Relaxed crystal structures

NiCu3Al4 (Im-3m), relaxed in r2SCAN:
{"group": "Im-3m", "cell": {"a": 5.856}, "sites": [["Ni", "2a", 0, 0, 0], ["Cu", "6b", 0, 0.5, 0.5], ["Al", "8c", 0.25, 0.25, 0.25]]}

NiCu3Al4 (R-3m), relaxed in r2SCAN:
{"group": "R-3m", "cell": {"a": 4.141, "c": 20.283}, "sites": [["Ni", "3a", 0, 0, 0], ["Cu", "3b", 0, 0, 0.5], ["Cu", "6c", 0, 0, 0.2491], ["Al", "6c", 0, 0, 0.1227], ["Al", "6c", 0, 0, 0.3728]]}

Ni2Cu2Al3Si (Pn-3m), relaxed in r2SCAN:
{"group": "Pn-3m", "origin": 1, "cell": {"a": 5.766}, "sites": [["Si", "2a", 0, 0, 0], ["Ni", "4b", 0.25, 0.25, 0.25], ["Cu", "4c", 0.75, 0.75, 0.75], ["Al", "6d", 0, 0.5, 0.5]]}

NiCu3Al8 (Pm-3m), relaxed in r2SCAN:
{"group": "Pm-3m", "cell": {"a": 5.712}, "sites": [["Ni", "1a", 0, 0, 0], ["Cu", "3c", 0, 0.5, 0.5], ["Al", "8g", 0.2459, 0.2459, 0.2459]]}

NiCu2Al3 (P-3m1), relaxed in revTPSS:
{"group": "P-3m1", "cell": {"a": 4.123, "c": 5.054}, "sites": [["Ni", "1a", 0, 0, 0], ["Cu", "2d", "1/3", "2/3", 0.3333], ["Al", "1b", 0, 0, 0.5], ["Al", "2d", "1/3", "2/3", 0.8398]]}

NiCu2Al3 (R-3m), relaxed in r2SCAN:
{"group": "R-3m", "cell": {"a": 4.074, "c": 32.687}, "sites": [["Al", "6c", 0, 0, 0.0711], ["Cu", "6c", 0, 0, 0.1573], ["Cu", "6c", 0, 0, 0.2358], ["Al", "6c", 0, 0, 0.3118], ["Ni", "6c", 0, 0, 0.3857], ["Al", "6c", 0, 0, 0.4597]]}

NiCu2Al3 (R3m), relaxed in r2SCAN:
{"group": "R3m", "cell": {"a": 4.01, "c": 17.643}, "sites": [["Al", "3a", 0, 0, 0.136], ["Al", "3a", 0, 0, 0.292], ["Ni", "3a", 0, 0, 0.4282], ["Cu", "3a", 0, 0, 0.5689], ["Al", "3a", 0, 0, 0.7107], ["Cu", "3a", 0, 0, 0.8543]]}
